Relaxed structures from a DFT study of Si on Cu's site at the 1/2⟨110⟩ edge dislocation in Cu (Fm-3m)

They can include metastable forms and reference structures, such as a clean host or a free molecule. Learned potentials proposed many of the starting structures, and made any amorphous part.

The defect in the dipole's cell (Cu743Si), relaxed in PBEsol with the first 502 atoms held:
744
Lattice="39.2928 0 0 0.0652 24.6673 2.1821 0 0 8.7284" pbc="T T T"
Cu 5.089 1.185 0.643
Cu 7.713 1.241 0.63
Cu 12.999 1.242 0.629
Cu 15.63 1.194 0.639
Cu 10.354 1.254 0.627
Cu 18.799 7.198 0.646
Cu 26.096 0.787 0.714
Cu 23.487 0.863 0.704
Cu 20.872 0.974 0.684
Cu 39.145 0.963 0.687
Cu 2.47 1.083 0.664
Cu 18.251 1.096 0.66
Cu 4.413 7.314 0.707
Cu 16.393 7.328 0.745
Cu 6.801 7.376 0.841
Cu 14.007 7.36 0.882
Cu 9.194 7.347 0.952
Cu 11.606 7.337 0.968
Cu 11.69 3.262 1.247
Cu 1.09 3.043 1.344
Cu 19.637 3.057 1.338
Cu 3.714 3.163 1.313
Cu 6.355 3.248 1.277
Cu 14.358 3.248 1.267
Cu 17.007 3.177 1.303
Cu 9.016 3.266 1.251
Cu 25.071 9.005 1.345
Cu 27.433 2.8 1.384
Cu 30.016 2.782 1.385
Cu 32.599 2.797 1.386
Cu 35.184 2.846 1.381
Cu 22.25 2.94 1.364
Cu 24.846 2.852 1.379
Cu 37.776 2.931 1.367
Cu 22.6 9.085 1.366
Cu 0.648 9.191 1.385
Cu 20.147 9.207 1.397
Cu 3.089 9.328 1.43
Cu 17.708 9.346 1.448
Cu 5.526 9.432 1.498
Cu 15.269 9.433 1.52
Cu 20.303 15.45 1.482
Cu 5.437 15.64 1.531
Cu 15.375 15.643 1.532
Cu 17.848 15.568 1.511
Cu 7.921 15.679 1.546
Cu 12.893 15.679 1.548
Cu 10.399 9.442 1.607
Cu 12.832 9.444 1.587
Cu 7.966 9.455 1.571
Cu 10.407 15.689 1.554
Cu 10.356 5.27 1.825
Cu 13.034 5.269 1.841
Cu 4.961 5.233 1.935
Cu 15.742 5.24 1.909
Cu 7.671 5.276 1.856
Cu 21.044 5.02 2.031
Cu 38.989 5.01 2.039
Cu 2.3 5.124 2.001
Cu 18.425 5.138 1.986
Cu 28.745 4.833 2.072
Cu 31.298 4.831 2.073
Cu 23.625 4.925 2.056
Cu 26.189 4.862 2.068
Cu 33.853 4.858 2.071
Cu 36.414 4.918 2.061
Cu 23.883 11.112 2.106
Cu 21.429 11.22 2.137
Cu 1.818 11.341 2.164
Cu 18.982 11.357 2.171
Cu 4.266 11.46 2.203
Cu 6.72 11.522 2.248
Cu 16.533 11.468 2.212
Cu 21.652 17.459 2.234
Cu 22.181 23.559 2.213
Cu 1.288 23.669 2.191
Cu 19.561 23.681 2.189
Cu 3.9 23.779 2.171
Cu 16.947 23.789 2.17
Cu 6.506 23.856 2.16
Cu 9.114 23.892 2.158
Cu 11.727 23.894 2.159
Cu 14.338 23.862 2.16
Cu 9.175 11.532 2.286
Cu 11.625 11.528 2.291
Cu 14.078 11.518 2.26
Cu 19.193 17.585 2.266
Cu 4.123 17.67 2.273
Cu 6.636 17.729 2.274
Cu 14.188 17.732 2.275
Cu 16.699 17.677 2.273
Cu 9.154 17.755 2.276
Cu 11.671 17.755 2.277
Cu 3.779 1.138 2.835
Cu 6.399 1.22 2.817
Cu 14.316 1.224 2.814
Cu 16.941 1.15 2.831
Cu 9.031 1.251 2.81
Cu 11.678 1.251 2.809
Cu 24.998 6.94 2.784
Cu 27.512 6.899 2.781
Cu 30.03 6.886 2.78
Cu 32.547 6.896 2.782
Cu 35.064 6.934 2.784
Cu 22.495 7.017 2.787
Cu 37.572 7.008 2.784
Cu 0.765 7.115 2.794
Cu 20.02 7.13 2.805
Cu 3.209 7.248 2.841
Cu 24.791 0.82 2.893
Cu 22.18 0.915 2.877
Cu 1.16 1.023 2.858
Cu 19.562 1.036 2.854
Cu 17.591 7.269 2.869
Cu 22.69 13.235 2.871
Cu 20.244 13.369 2.907
Cu 3.01 13.484 2.937
Cu 17.794 13.494 2.938
Cu 5.608 7.36 2.953
Cu 15.2 7.36 2.996
Cu 5.47 13.57 2.965
Cu 7.936 13.607 2.993
Cu 10.403 13.612 3.007
Cu 12.869 13.604 2.997
Cu 15.334 13.572 2.97
Cu 20.692 19.578 3.042
Cu 18.099 19.684 3.009
Cu 5.306 19.753 2.991
Cu 7.864 19.8 2.985
Cu 10.417 19.815 2.985
Cu 12.971 19.803 2.987
Cu 15.529 19.76 2.993
Cu 12.81 7.347 3.118
Cu 7.995 7.365 3.088
Cu 10.399 7.336 3.155
Cu 7.683 3.263 3.444
Cu 10.353 3.264 3.428
Cu 13.026 3.259 3.437
Cu 20.946 2.996 3.534
Cu 39.077 2.984 3.539
Cu 2.4 3.104 3.512
Cu 18.324 3.12 3.504
Cu 5.032 3.214 3.477
Cu 15.685 3.222 3.467
Cu 23.833 9.04 3.537
Cu 26.311 8.982 3.518
Cu 26.14 2.821 3.565
Cu 28.725 2.787 3.567
Cu 31.308 2.786 3.568
Cu 33.891 2.817 3.567
Cu 23.549 2.892 3.555
Cu 36.479 2.884 3.558
Cu 21.371 9.142 3.562
Cu 38.715 9.129 3.553
Cu 1.87 9.259 3.587
Cu 18.926 9.278 3.602
Cu 4.307 9.389 3.643
Cu 21.523 15.38 3.643
Cu 14.05 9.445 3.74
Cu 16.489 9.4 3.664
Cu 6.747 9.452 3.719
Cu 19.077 15.513 3.68
Cu 4.199 15.605 3.705
Cu 16.613 15.611 3.704
Cu 6.678 15.664 3.721
Cu 9.164 15.687 3.733
Cu 11.65 15.686 3.735
Cu 14.135 15.665 3.723
Cu 22.108 21.536 3.732
Cu 19.487 21.659 3.703
Cu 3.956 21.751 3.683
Cu 6.545 21.821 3.673
Cu 14.296 21.827 3.674
Cu 16.885 21.76 3.683
Cu 9.128 21.856 3.671
Cu 11.711 21.858 3.672
Cu 9.183 9.448 3.778
Cu 11.615 9.441 3.786
Cu 9.018 5.274 4.016
Cu 11.693 5.269 4.009
Cu 17.093 5.196 4.133
Cu 6.315 5.265 4.074
Cu 14.385 5.262 4.051
Cu 24.909 4.889 4.246
Cu 35.132 4.884 4.25
Cu 22.338 4.968 4.228
Cu 37.699 4.961 4.234
Cu 0.993 5.065 4.204
Cu 19.741 5.077 4.194
Cu 3.622 5.183 4.154
Cu 27.468 4.844 4.253
Cu 30.021 4.828 4.255
Cu 32.575 4.841 4.255
Cu 22.654 11.16 4.304
Cu 20.205 11.288 4.336
Cu 5.203 23.822 4.347
Cu 15.642 23.831 4.346
Cu 7.809 23.879 4.34
Cu 10.42 23.897 4.341
Cu 13.033 23.882 4.341
Cu 3.041 11.406 4.365
Cu 17.758 11.419 4.373
Cu 5.492 11.499 4.407
Cu 15.305 11.501 4.418
Cu 20.428 17.526 4.438
Cu 23.492 23.503 4.407
Cu 20.87 23.62 4.383
Cu 2.595 23.727 4.363
Cu 18.253 23.739 4.361
Cu 7.948 11.531 4.452
Cu 10.4 11.53 4.475
Cu 12.851 11.526 4.461
Cu 17.949 17.636 4.453
Cu 5.379 17.704 4.455
Cu 7.895 17.745 4.457
Cu 12.93 17.747 4.459
Cu 15.445 17.709 4.456
Cu 10.413 17.758 4.459
Cu 20.872 0.974 5.048
Cu 2.47 1.083 5.029
Cu 18.251 1.096 5.024
Cu 5.089 1.185 5.007
Cu 7.713 1.241 4.994
Cu 12.999 1.242 4.993
Cu 15.63 1.194 5.003
Cu 10.354 1.254 4.991
Cu 26.254 6.915 4.964
Cu 28.771 6.889 4.962
Cu 31.288 6.888 4.963
Cu 33.806 6.911 4.966
Cu 23.744 6.974 4.967
Cu 36.32 6.966 4.966
Cu 21.253 7.069 4.975
Cu 38.819 7.058 4.969
Cu 1.993 7.179 4.992
Cu 18.799 7.198 5.011
Cu 26.096 0.787 5.079
Cu 23.487 0.863 5.068
Cu 39.145 0.963 5.051
Cu 4.413 7.314 5.071
Cu 16.393 7.328 5.109
Cu 21.467 13.3 5.072
Cu 19.02 13.436 5.105
Cu 4.239 13.533 5.133
Cu 16.565 13.54 5.136
Cu 6.801 7.376 5.206
Cu 14.007 7.36 5.246
Cu 6.703 13.594 5.162
Cu 9.17 13.612 5.185
Cu 11.636 13.61 5.187
Cu 14.101 13.593 5.167
Cu 22.005 19.517 5.248
Cu 19.391 19.634 5.205
Cu 4.023 19.717 5.18
Cu 16.812 19.727 5.182
Cu 6.586 19.781 5.169
Cu 9.141 19.811 5.166
Cu 11.694 19.812 5.167
Cu 14.249 19.785 5.171
Cu 9.194 7.347 5.316
Cu 11.606 7.337 5.332
Cu 6.355 3.248 5.641
Cu 14.358 3.248 5.632
Cu 9.016 3.266 5.615
Cu 11.69 3.262 5.612
Cu 27.433 2.8 5.749
Cu 35.184 2.846 5.746
Cu 22.25 2.94 5.728
Cu 24.846 2.852 5.743
Cu 37.776 2.931 5.731
Cu 1.09 3.043 5.708
Cu 19.637 3.057 5.702
Cu 3.714 3.163 5.677
Cu 17.007 3.177 5.668
Cu 25.071 9.005 5.709
Cu 22.6 9.085 5.73
Cu 30.016 2.782 5.75
Cu 32.599 2.797 5.75
Cu 0.648 9.191 5.75
Cu 20.147 9.207 5.761
Cu 3.089 9.328 5.794
Cu 17.708 9.346 5.812
Cu 20.303 15.45 5.846
Cu 5.526 9.432 5.862
Cu 15.269 9.433 5.884
Cu 7.966 9.455 5.936
Cu 5.437 15.64 5.896
Cu 15.375 15.643 5.896
Cu 17.848 15.568 5.875
Cu 7.921 15.679 5.91
Cu 10.407 15.689 5.918
Cu 12.893 15.679 5.912
Cu 20.795 21.598 5.898
Cu 2.658 21.703 5.874
Cu 18.184 21.713 5.874
Cu 5.251 21.791 5.859
Cu 7.837 21.843 5.854
Cu 13.003 21.847 5.855
Cu 15.589 21.798 5.86
Cu 10.42 21.861 5.854
Cu 10.399 9.442 5.971
Cu 12.832 9.444 5.951
Cu 7.671 5.276 6.22
Cu 10.356 5.27 6.189
Cu 13.034 5.268 6.205
Cu 18.425 5.138 6.35
Cu 4.961 5.233 6.299
Cu 15.742 5.24 6.273
Cu 28.745 4.833 6.436
Cu 31.298 4.831 6.437
Cu 23.625 4.925 6.421
Cu 26.189 4.862 6.432
Cu 33.853 4.858 6.435
Cu 36.414 4.918 6.425
Cu 21.044 5.02 6.395
Cu 38.989 5.01 6.403
Cu 2.3 5.124 6.365
Cu 23.883 11.112 6.471
Cu 21.429 11.22 6.501
Cu 1.818 11.341 6.528
Cu 18.982 11.357 6.535
Cu 3.9 23.779 6.536
Cu 16.947 23.789 6.534
Cu 6.506 23.856 6.524
Cu 9.114 23.892 6.523
Cu 11.727 23.894 6.523
Cu 14.338 23.862 6.525
Cu 4.266 11.46 6.567
Cu 6.72 11.522 6.612
Cu 9.175 11.532 6.65
Cu 14.078 11.518 6.624
Cu 16.533 11.468 6.577
Cu 21.652 17.459 6.599
Cu 19.193 17.585 6.631
Cu 4.123 17.67 6.637
Cu 6.636 17.729 6.638
Cu 14.188 17.732 6.639
Cu 16.699 17.677 6.637
Cu 9.154 17.755 6.641
Cu 11.671 17.755 6.642
Cu 22.181 23.559 6.577
Cu 1.288 23.669 6.555
Cu 19.561 23.681 6.553
Cu 11.625 11.528 6.655
Cu 24.998 6.94 7.148
Cu 27.512 6.899 7.145
Cu 30.03 6.886 7.144
Cu 32.547 6.896 7.146
Cu 35.064 6.934 7.148
Cu 37.572 7.008 7.148
Cu 22.18 0.915 7.241
Cu 1.16 1.023 7.222
Cu 19.562 1.036 7.218
Cu 3.779 1.138 7.199
Cu 6.399 1.22 7.181
Cu 14.316 1.224 7.178
Cu 16.941 1.15 7.195
Cu 9.031 1.251 7.173
Cu 11.678 1.251 7.173
Cu 22.495 7.017 7.151
Cu 0.765 7.115 7.157
Cu 20.02 7.13 7.168
Cu 3.209 7.248 7.204
Cu 17.591 7.269 7.233
Cu 22.69 13.235 7.235
Cu 24.791 0.82 7.256
Cu 5.608 7.36 7.316
Cu 20.244 13.369 7.271
Cu 3.01 13.484 7.302
Cu 17.794 13.494 7.303
Cu 5.47 13.57 7.33
Cu 15.334 13.572 7.334
Cu 7.864 19.8 7.349
Cu 10.417 19.815 7.349
Cu 15.2 7.36 7.36
Cu 7.936 13.607 7.357
Cu 10.403 13.612 7.371
Cu 12.869 13.604 7.362
Cu 20.692 19.578 7.406
Cu 18.099 19.684 7.374
Cu 5.306 19.753 7.355
Cu 12.971 19.803 7.351
Cu 15.529 19.76 7.357
Cu 10.399 7.336 7.519
Cu 12.809 7.347 7.482
Cu 7.995 7.365 7.452
Cu 5.032 3.214 7.841
Cu 15.685 3.222 7.83
Cu 7.683 3.263 7.808
Cu 10.353 3.264 7.792
Cu 13.026 3.259 7.801
Cu 26.14 2.821 7.929
Cu 28.725 2.787 7.931
Cu 31.308 2.786 7.932
Cu 33.891 2.817 7.931
Cu 23.549 2.892 7.919
Cu 36.479 2.884 7.921
Cu 20.946 2.996 7.898
Cu 39.077 2.984 7.902
Cu 2.4 3.104 7.875
Cu 18.324 3.12 7.868
Cu 23.833 9.04 7.901
Cu 26.311 8.982 7.882
Cu 21.371 9.142 7.926
Cu 38.715 9.129 7.917
Cu 1.87 9.259 7.951
Cu 18.926 9.278 7.965
Cu 4.307 9.389 8.007
Cu 16.489 9.4 8.028
Cu 21.523 15.379 8.007
Cu 19.077 15.513 8.045
Cu 3.956 21.751 8.048
Cu 6.545 21.821 8.037
Cu 14.296 21.827 8.038
Cu 16.885 21.76 8.048
Cu 9.128 21.856 8.036
Cu 11.711 21.858 8.036
Cu 9.183 9.448 8.142
Cu 14.05 9.445 8.104
Cu 6.747 9.452 8.083
Cu 4.199 15.605 8.07
Cu 16.613 15.611 8.069
Cu 6.678 15.664 8.086
Cu 9.164 15.687 8.098
Cu 11.65 15.686 8.099
Cu 14.135 15.665 8.088
Cu 22.108 21.536 8.097
Cu 19.487 21.659 8.067
Cu 11.615 9.441 8.15
Cu 6.315 5.265 8.438
Cu 9.018 5.274 8.38
Cu 11.693 5.269 8.373
Cu 14.385 5.262 8.414
Cu 3.622 5.183 8.518
Cu 17.093 5.196 8.497
Cu 27.468 4.844 8.616
Cu 30.021 4.828 8.618
Cu 32.575 4.841 8.619
Cu 24.909 4.889 8.609
Cu 35.132 4.884 8.613
Cu 22.338 4.968 8.592
Cu 37.699 4.961 8.597
Cu 0.993 5.065 8.568
Cu 19.741 5.077 8.558
Cu 22.654 11.16 8.668
Cu 20.205 11.288 8.699
Cu 3.041 11.406 8.729
Cu 17.758 11.419 8.737
Cu 20.87 23.62 8.748
Cu 2.595 23.727 8.727
Cu 18.253 23.739 8.725
Cu 5.203 23.822 8.711
Cu 15.642 23.831 8.711
Cu 7.809 23.879 8.705
Cu 10.42 23.897 8.706
Cu 13.033 23.882 8.706
Cu 5.492 11.499 8.771
Cu 7.948 11.531 8.816
Cu 10.4 11.53 8.839
Cu 12.851 11.526 8.825
Cu 15.305 11.501 8.782
Cu 20.428 17.526 8.803
Cu 17.949 17.636 8.818
Cu 5.379 17.704 8.82
Cu 7.895 17.745 8.822
Cu 12.93 17.747 8.823
Cu 15.445 17.709 8.821
Cu 10.413 17.758 8.824
Cu 23.492 23.503 8.771
Cu 26.254 6.915 9.328
Cu 28.771 6.889 9.326
Cu 31.288 6.888 9.327
Cu 33.806 6.911 9.329
Cu 23.744 6.974 9.331
Cu 36.32 6.966 9.33
Cu 21.253 7.069 9.338
Cu 38.819 7.058 9.332
Cu 1.993 7.179 9.356
Cu 21.467 13.3 9.436
Cu 19.02 13.436 9.47
Cu 4.239 13.533 9.498
Cu 16.565 13.54 9.501
Cu 6.703 13.594 9.527
Cu 9.17 13.612 9.549
Cu 14.101 13.593 9.532
Cu 4.023 19.717 9.545
Cu 16.812 19.727 9.546
Cu 6.586 19.781 9.534
Cu 9.141 19.811 9.531
Cu 11.694 19.812 9.532
Cu 14.249 19.785 9.536
Cu 11.636 13.61 9.552
Cu 22.005 19.517 9.613
Cu 19.391 19.634 9.57
Cu 2.658 21.703 10.239
Cu 18.184 21.713 10.239
Cu 5.251 21.791 10.224
Cu 7.837 21.843 10.218
Cu 13.003 21.847 10.22
Cu 15.589 21.798 10.224
Cu 10.42 21.861 10.219
Cu 20.795 21.598 10.263
Cu 31.32 0.748 0.717
Cu 28.708 0.751 0.715
Cu 33.927 0.781 0.715
Cu 36.532 0.855 0.704
Cu 27.553 8.966 1.329
Cu 30.038 8.954 1.323
Cu 32.524 8.961 1.329
Cu 35.008 8.997 1.343
Cu 37.483 9.075 1.36
Cu 25.178 15.216 1.363
Cu 34.935 15.196 1.378
Cu 22.742 15.311 1.433
Cu 37.365 15.305 1.44
Cu 0.51 15.441 1.487
Cu 2.964 15.56 1.513
Cu 28.845 17.305 1.915
Cu 31.263 17.306 1.9
Cu 26.447 17.282 2.009
Cu 33.657 17.26 2.024
Cu 28.812 11.033 2.054
Cu 31.278 11.031 2.054
Cu 33.744 11.046 2.075
Cu 26.346 11.054 2.075
Cu 36.209 11.101 2.104
Cu 38.664 11.208 2.132
Cu 24.061 17.325 2.145
Cu 36.041 17.319 2.164
Cu 38.457 17.453 2.245
Cu 27.431 23.408 2.246
Cu 30.08 23.387 2.246
Cu 32.718 23.398 2.242
Cu 35.34 23.448 2.232
Cu 24.802 23.458 2.235
Cu 37.963 23.551 2.214
Cu 1.627 17.576 2.271
Cu 25.142 13.148 2.825
Cu 27.597 13.118 2.781
Cu 30.048 13.111 2.766
Cu 32.5 13.112 2.785
Cu 34.956 13.134 2.83
Cu 30.014 0.746 2.898
Cu 27.401 0.765 2.897
Cu 32.624 0.761 2.899
Cu 35.23 0.814 2.894
Cu 37.837 0.906 2.878
Cu 37.407 13.227 2.87
Cu 0.561 13.358 2.907
Cu 0.15 19.568 3.039
Cu 2.738 19.674 3.008
Cu 23.334 19.458 3.099
Cu 36.812 19.452 3.094
Cu 26.037 19.385 3.181
Cu 28.73 19.376 3.233
Cu 31.404 19.372 3.229
Cu 34.111 19.373 3.167
Cu 28.795 8.957 3.506
Cu 31.281 8.956 3.506
Cu 33.767 8.975 3.517
Cu 36.247 9.03 3.533
Cu 26.399 15.2 3.506
Cu 28.832 15.201 3.459
Cu 31.265 15.197 3.458
Cu 33.705 15.187 3.513
Cu 36.145 15.245 3.593
Cu 23.959 15.253 3.583
Cu 38.58 15.373 3.648
Cu 1.734 15.504 3.684
Cu 38.034 21.529 3.731
Cu 1.357 21.649 3.704
Cu 24.744 21.43 3.77
Cu 27.4 21.388 3.801
Cu 30.074 21.381 3.809
Cu 32.747 21.379 3.792
Cu 35.398 21.422 3.762
Cu 27.644 17.293 4.133
Cu 30.055 17.309 4.077
Cu 32.458 17.282 4.134
Cu 27.578 11.04 4.244
Cu 30.044 11.028 4.233
Cu 32.511 11.034 4.245
Cu 25.113 11.076 4.273
Cu 34.978 11.064 4.273
Cu 37.439 11.149 4.299
Cu 0.596 11.274 4.329
Cu 25.256 17.288 4.261
Cu 34.841 17.277 4.279
Cu 22.862 17.388 4.381
Cu 37.242 17.383 4.394
Cu 0.389 17.517 4.446
Cu 26.115 23.426 4.424
Cu 28.753 23.395 4.429
Cu 31.4 23.389 4.429
Cu 34.032 23.419 4.422
Cu 36.652 23.496 4.405
Cu 39.273 23.61 4.385
Cu 2.872 17.627 4.455
Cu 28.822 13.113 4.95
Cu 26.369 13.127 4.984
Cu 31.272 13.108 4.952
Cu 33.729 13.115 4.988
Cu 23.915 13.184 5.031
Cu 36.184 13.172 5.033
Cu 31.319 0.75 5.081
Cu 28.708 0.751 5.08
Cu 33.927 0.783 5.08
Cu 36.533 0.856 5.07
Cu 38.631 13.29 5.071
Cu 1.785 13.424 5.105
Cu 38.135 19.509 5.244
Cu 1.448 19.624 5.204
Cu 24.679 19.412 5.322
Cu 35.468 19.404 5.308
Cu 27.386 19.376 5.393
Cu 30.068 19.374 5.418
Cu 32.759 19.371 5.377
Cu 30.049 15.199 5.631
Cu 27.553 8.966 5.693
Cu 30.038 8.954 5.687
Cu 32.524 8.962 5.693
Cu 35.008 8.997 5.708
Cu 37.483 9.075 5.724
Cu 25.179 15.216 5.727
Cu 27.616 15.197 5.657
Cu 32.484 15.178 5.652
Cu 34.925 15.204 5.734
Cu 22.741 15.311 5.798
Cu 37.363 15.303 5.805
Cu 0.508 15.441 5.851
Cu 2.964 15.559 5.878
Cu 23.423 21.478 5.933
Cu 36.718 21.471 5.928
Cu 39.344 21.589 5.899
Cu 26.069 21.4 5.969
Cu 28.737 21.383 5.989
Cu 31.413 21.373 5.988
Cu 34.076 21.395 5.96
Cu 28.848 17.304 6.274
Cu 31.259 17.296 6.272
Cu 28.813 11.035 6.418
Cu 31.278 11.032 6.42
Cu 33.744 11.047 6.441
Cu 26.346 11.053 6.439
Cu 26.451 17.281 6.374
Cu 33.647 17.27 6.393
Cu 36.208 11.103 6.468
Cu 38.665 11.208 6.496
Cu 24.063 17.326 6.51
Cu 36.038 17.319 6.523
Cu 38.454 17.452 6.61
Cu 1.626 17.576 6.636
Cu 27.432 23.405 6.61
Cu 30.078 23.388 6.611
Cu 32.718 23.4 6.609
Cu 24.803 23.458 6.599
Cu 35.343 23.452 6.597
Cu 37.963 23.55 6.577
Cu 27.597 13.118 7.145
Cu 30.05 13.118 7.129
Cu 37.838 0.906 7.243
Cu 25.142 13.148 7.19
Cu 32.501 13.114 7.151
Cu 34.955 13.143 7.194
Cu 37.408 13.226 7.235
Cu 30.014 0.746 7.262
Cu 27.402 0.764 7.262
Cu 32.624 0.762 7.263
Cu 35.229 0.814 7.258
Cu 0.561 13.358 7.271
Cu 0.149 19.568 7.404
Cu 2.738 19.674 7.372
Cu 26.036 19.385 7.545
Cu 34.13 19.394 7.523
Cu 23.333 19.459 7.463
Cu 36.809 19.452 7.453
Cu 28.728 19.375 7.589
Cu 31.414 19.358 7.594
Cu 28.834 15.202 7.819
Cu 31.269 15.205 7.827
Cu 28.795 8.958 7.87
Cu 31.281 8.955 7.87
Cu 33.767 8.974 7.882
Cu 36.247 9.031 7.897
Cu 26.4 15.2 7.871
Cu 33.702 15.198 7.881
Cu 23.96 15.253 7.946
Cu 36.144 15.247 7.955
Cu 38.58 15.373 8.013
Cu 1.733 15.504 8.048
Cu 24.744 21.43 8.134
Cu 35.403 21.428 8.13
Cu 38.034 21.528 8.095
Cu 1.357 21.648 8.068
Cu 27.401 21.387 8.164
Cu 30.078 21.375 8.171
Cu 32.745 21.379 8.159
Cu 30.07 17.314 8.444
Cu 27.655 17.294 8.496
Si 32.458 17.282 8.496
Cu 27.579 11.04 8.609
Cu 30.045 11.03 8.597
Cu 32.511 11.032 8.61
Cu 25.113 11.077 8.637
Cu 34.977 11.068 8.636
Cu 25.261 17.288 8.624
Cu 34.824 17.286 8.638
Cu 37.439 11.149 8.664
Cu 0.596 11.274 8.694
Cu 22.864 17.389 8.745
Cu 39.272 23.609 8.748
Cu 37.23 17.385 8.759
Cu 0.385 17.517 8.809
Cu 2.871 17.627 8.819
Cu 26.115 23.426 8.788
Cu 28.755 23.393 8.792
Cu 31.399 23.391 8.792
Cu 34.031 23.42 8.786
Cu 36.654 23.497 8.771
Cu 26.37 13.128 9.347
Cu 28.822 13.114 9.314
Cu 31.273 13.11 9.316
Cu 33.727 13.119 9.351
Cu 23.915 13.184 9.395
Cu 36.184 13.171 9.396
Cu 38.631 13.29 9.435
Cu 1.784 13.424 9.469
Cu 38.136 19.509 9.608
Cu 1.448 19.623 9.568
Cu 32.753 19.341 9.74
Cu 24.679 19.411 9.686
Cu 35.483 19.406 9.676
Cu 27.387 19.376 9.759
Cu 30.046 19.386 9.786
Cu 27.614 15.198 10.021
Cu 30.04 15.195 10.004
Cu 32.482 15.186 10.03
Cu 26.069 21.4 10.333
Cu 31.417 21.37 10.348
Cu 34.071 21.381 10.322
Cu 23.424 21.477 10.297
Cu 36.722 21.473 10.295
Cu 39.345 21.59 10.263
Cu 28.731 21.389 10.356
